Relaxed structures: R-3c IrF3(01-12) on P3221 SiO2(10-10)

1 cell of IrF3(01-12) on 1 of SiO2(10-10), with [2-1-10] along [1-210]; the film is strained by +0.8% and −0.3% in the plane and +0.0% along its normal. The learned potential PET-MAD placed the film on the substrate, for up to three pairs of terminations. DFT then relaxed up to 6 Å on each side of the interface, with the rest of the substrate held and the rest of the film rigid, and the same atoms of each slab alone.

The strained slab of R-3c IrF3(01-12) alone (36 F and 12 Ir atoms), relaxed in r2SCAN+rVV10:
48
Lattice="4.874 0 0 0 5.3827 0 0 0 34.56" pbc="T T F"
F 2.492 5.186 6.603
F 0.822 1.827 7.601
F 0.056 4.505 7.603
Ir 1.644 0.122 8.288
Ir 4.09 2.823 8.284
F 2.445 3.788 8.938
F 3.257 1.113 8.953
F 0.695 0.39 10.1
F 4.854 3.052 10.106
F 2.324 2.345 11.267
F 3.189 5.031 11.265
Ir 1.539 0.605 11.891
Ir 3.972 3.294 11.889
F 4.765 1.56 12.523
F 0.754 4.254 12.522
F 2.411 0.819 13.692
F 3.109 3.523 13.691
F 4.772 0.084 14.849
F 0.739 2.771 14.845
Ir 1.54 1.045 15.488
Ir 3.978 3.737 15.488
F 3.191 1.999 16.115
F 2.328 4.688 16.116
F 0.672 1.268 17.284
F 4.848 3.947 17.285
F 3.176 0.517 18.438
F 2.335 3.212 18.442
Ir 1.541 1.483 19.081
Ir 3.977 4.173 19.081
F 4.765 2.434 19.709
F 0.754 5.128 19.708
F 2.411 1.693 20.878
F 3.109 4.397 20.877
F 4.772 0.958 22.035
F 0.739 3.646 22.031
Ir 1.546 1.925 22.683
Ir 3.976 4.616 22.679
F 2.339 0.195 23.324
F 3.185 2.889 23.322
F 0.667 2.172 24.487
F 4.808 4.85 24.482
F 3.114 1.477 25.671
F 2.247 4.165 25.671
Ir 1.439 2.419 26.297
Ir 3.891 5.124 26.297
F 0.63 0.708 26.966
F 4.687 3.4 26.986
F 3.06 0.054 27.988

The interface (36 F, 12 Ir, 30 O and 15 Si atoms), relaxed in r2SCAN+rVV10:
93
Lattice="4.874 0 0 0 5.3827 0 0 0 56" pbc="T T F"
O 0.984 3.945 6.75
O 2.753 0.761 6.988
Si 1.468 5.165 7.539
O 0.406 1.032 7.846
Si 3.839 1.584 7.757
O 3.558 2.802 8.701
O 1.97 4.863 9.104
Si 2.636 3.586 9.799
O 1.626 2.469 10.374
O 3.572 4.16 10.985
O 4.532 1.18 11.508
Si 1.129 1.802 11.753
Si 3.569 0 12.054
O 2.092 0.604 12.28
O 1.107 2.984 12.848
O 4.112 4.779 13.446
Si 0.173 3.588 14.014
O 4.112 2.398 14.583
O 1.107 4.193 15.181
O 2.092 1.19 15.749
Si 3.569 1.794 15.975
Si 1.132 0 16.275
O 4.529 0.604 16.501
O 3.544 2.984 17.069
O 1.675 4.779 17.667
Si 2.61 3.588 18.235
O 1.675 2.398 18.804
O 3.544 4.193 19.402
O 4.529 1.19 19.97
Si 1.132 1.794 20.196
Si 3.569 0 20.496
O 2.092 0.604 20.722
O 1.107 2.984 21.29
O 4.098 4.769 21.89
Si 0.194 3.609 22.462
O 4.177 2.397 23.07
O 1.152 4.274 23.576
O 2.205 1.188 24.386
Si 3.68 1.831 24.497
Si 1.202 5.359 24.774
O 4.636 0.648 25.031
O 3.71 3.104 25.504
O 1.616 4.568 26.121
Si 2.782 3.631 26.715
F 3.652 4.803 27.526
O 2.464 2.425 27.663
F 1.033 0.352 28.85
F 0.155 3.032 28.893
Ir 1.814 2.1 29.499
Ir 4.265 4.769 29.514
F 3.473 1.138 30.112
F 2.604 3.829 30.151
F 0.961 1.832 31.335
F 0.195 4.608 31.322
F 3.444 2.599 32.496
F 2.584 5.289 32.496
Ir 1.799 1.639 33.134
Ir 4.228 4.336 33.133
F 0.149 0.685 33.764
F 1.011 3.379 33.765
F 2.668 1.416 34.933
F 3.366 4.12 34.934
F 0.164 2.167 36.087
F 1.005 4.855 36.09
Ir 1.799 1.202 36.73
Ir 4.237 3.894 36.73
F 3.448 0.251 37.358
F 2.586 2.94 37.357
F 0.929 0.992 38.527
F 0.231 3.67 38.526
F 3.442 1.727 39.683
F 2.601 4.422 39.68
Ir 1.8 0.765 40.323
Ir 4.236 3.456 40.323
F 0.149 5.194 40.95
F 1.011 2.505 40.951
F 2.668 0.542 42.119
F 3.366 3.246 42.12
F 0.164 1.293 43.273
F 1.005 3.981 43.276
Ir 1.8 0.323 43.92
Ir 4.231 3.014 43.925
F 2.592 2.05 44.564
F 3.438 4.744 44.566
F 0.969 0.089 45.723
F 0.235 2.767 45.729
F 3.53 0.774 46.913
F 2.663 3.462 46.913
Ir 4.337 2.52 47.538
Ir 1.886 5.198 47.539
F 1.09 1.538 48.228
F 0.273 4.231 48.208
F 2.717 4.885 49.23
